Relaxed surfaces of Sr2FeAlO6 (Fm-3m)

Miller indices refer to the conventional cell with roughly a = 7.5 Å. A slab's termination, or an adsorbate's site, needn't be the most stable one. Unless it was free, the lattice is the bulk crystal's, which may come from another functional.

A (110) slab (4 Al, 4 Fe, 24 O and 8 Sr atoms), relaxed in r2SCAN:
40
Lattice="5.3329 0 0 0 7.5419 0 0 0 26.1025" pbc="T T F"
O 3.966 0 7.841
O 1.227 3.771 7.944
O 2.701 1.864 8.952
Sr 5.317 1.886 8.992
O 2.701 5.678 8.952
Sr 5.317 5.656 8.992
Fe 2.492 3.771 9.081
Al 2.791 0 9.184
O 1.217 0 10.163
O 4.079 3.771 10.178
O 3.946 0 10.57
O 1.377 3.771 10.574
Fe 0.007 0 11.736
O 5.331 1.845 11.712
Sr 2.651 1.901 11.716
Al 5.266 3.771 11.669
Sr 2.651 5.641 11.716
O 5.331 5.697 11.712
O 1.42 0 12.881
O 3.869 3.771 12.935
O 4.131 0 13.166
O 1.247 3.771 13.219
Al 2.734 0 14.431
Sr 0.016 1.87 14.384
O 2.668 1.926 14.388
Fe 2.66 3.771 14.364
O 2.668 5.616 14.388
Sr 0.016 5.671 14.384
O 1.29 0 15.527
O 4.053 3.771 15.531
O 3.921 0 15.923
O 1.449 3.771 15.937
Al 5.209 3.771 16.917
Fe 0.175 0 17.02
Sr 2.683 1.885 17.109
O 5.298 1.908 17.149
O 5.298 5.634 17.149
Sr 2.683 5.657 17.109
O 1.44 0 18.156
O 4.033 3.771 18.259

A (110) slab with H added as an adsorbate (4 Al, 4 Fe, 1 H, 24 O and 8 Sr atoms, net moment 1 μB), relaxed in r2SCAN with the first 28 atoms held:
41
Lattice="5.3329 0 0 0 7.5419 0 0 0 26.1025" pbc="T T F"
O 3.966 0 6.591
O 1.227 3.771 6.694
O 2.701 1.864 7.702
Sr 5.317 1.886 7.742
O 2.701 5.678 7.702
Sr 5.317 5.656 7.742
Fe 2.492 3.771 7.831
Al 2.791 0 7.934
O 1.217 0 8.913
O 4.079 3.771 8.928
O 3.946 0 9.32
O 1.377 3.771 9.324
Al 5.266 3.771 10.419
Fe 0.007 0 10.486
O 5.331 1.845 10.462
Sr 2.651 1.901 10.466
Sr 2.651 5.641 10.466
O 5.331 5.697 10.462
O 1.42 0 11.631
O 3.869 3.771 11.685
O 4.131 0 11.916
O 1.247 3.771 11.969
Sr 0.016 1.87 13.134
O 2.668 1.926 13.138
Fe 2.66 3.771 13.114
O 2.668 5.616 13.138
Sr 0.016 5.671 13.134
Al 2.734 0 13.181
O 1.318 0.001 14.285
O 4.026 3.77 14.328
O 3.949 0 14.671
O 1.427 3.772 14.652
Al 5.176 3.77 15.687
Sr 2.653 1.859 15.796
Sr 2.652 5.682 15.8
Fe 0.173 7.54 15.801
O 0.014 1.927 15.914
O 0.011 5.615 15.911
O 1.437 7.539 16.949
O 3.808 3.769 17.012
H 4.109 3.746 17.922

A (110) slab (4 Al, 4 Fe, 24 O and 8 Sr atoms), relaxed in HSE06+D4 with the first 28 atoms held:
40
Lattice="5.3329 0 0 0 7.5419 0 0 0 26.1025" pbc="T T F"
O 3.966 0 6.591
O 1.227 3.771 6.694
O 2.701 1.864 7.702
Sr 5.317 1.886 7.742
O 2.701 5.678 7.702
Sr 5.317 5.656 7.742
Fe 2.492 3.771 7.831
Al 2.791 0 7.934
O 1.217 0 8.913
O 4.079 3.771 8.928
O 3.946 0 9.32
O 1.377 3.771 9.324
Al 5.266 3.771 10.419
Fe 0.007 0 10.486
O 5.331 1.845 10.462
Sr 2.651 1.901 10.466
Sr 2.651 5.641 10.466
O 5.331 5.697 10.462
O 1.42 0 11.631
O 3.869 3.771 11.685
O 4.131 0 11.916
O 1.247 3.771 11.969
Sr 0.016 1.87 13.134
O 2.668 1.926 13.138
Fe 2.66 3.771 13.114
O 2.668 5.616 13.138
Sr 0.016 5.671 13.134
Al 2.734 0 13.181
O 1.296 0 14.264
O 4.044 3.771 14.272
O 3.92 0 14.667
O 1.464 3.771 14.658
Al 5.216 3.771 15.637
Fe 0.167 0 15.753
Sr 2.671 1.872 15.8
Sr 2.671 5.67 15.8
O 5.297 1.922 15.867
O 5.297 5.62 15.867
O 1.425 0 16.88
O 4.057 3.771 17.026

A (110) slab with H added as an adsorbate (4 Al, 4 Fe, 1 H, 24 O and 8 Sr atoms, net moment 1 μB), relaxed in HSE06+D4 with the first 28 atoms held:
41
Lattice="5.3329 0 0 0 7.5419 0 0 0 26.1025" pbc="T T F"
O 3.966 0 6.591
O 1.227 3.771 6.694
O 2.701 1.864 7.702
Sr 5.317 1.886 7.742
O 2.701 5.678 7.702
Sr 5.317 5.656 7.742
Fe 2.492 3.771 7.831
Al 2.791 0 7.934
O 1.217 0 8.913
O 4.079 3.771 8.928
O 3.946 0 9.32
O 1.377 3.771 9.324
Al 5.266 3.771 10.419
Fe 0.007 0 10.486
O 5.331 1.845 10.462
Sr 2.651 1.901 10.466
Sr 2.651 5.641 10.466
O 5.331 5.697 10.462
O 1.42 0 11.631
O 3.869 3.771 11.685
O 4.131 0 11.916
O 1.247 3.771 11.969
Sr 0.016 1.87 13.134
O 2.668 1.926 13.138
Fe 2.66 3.771 13.114
O 2.668 5.616 13.138
Sr 0.016 5.671 13.134
Al 2.734 0 13.181
O 1.314 0 14.275
O 4.031 3.771 14.3
O 1.45 3.771 14.618
O 3.947 0 14.666
Al 5.17 3.771 15.663
Fe 0.181 0 15.767
Sr 2.651 1.86 15.765
Sr 2.649 5.681 15.763
O 0.022 1.938 15.882
O 0.025 5.605 15.882
O 1.427 0.002 16.914
O 3.79 3.772 16.973
H 4.085 3.771 17.882
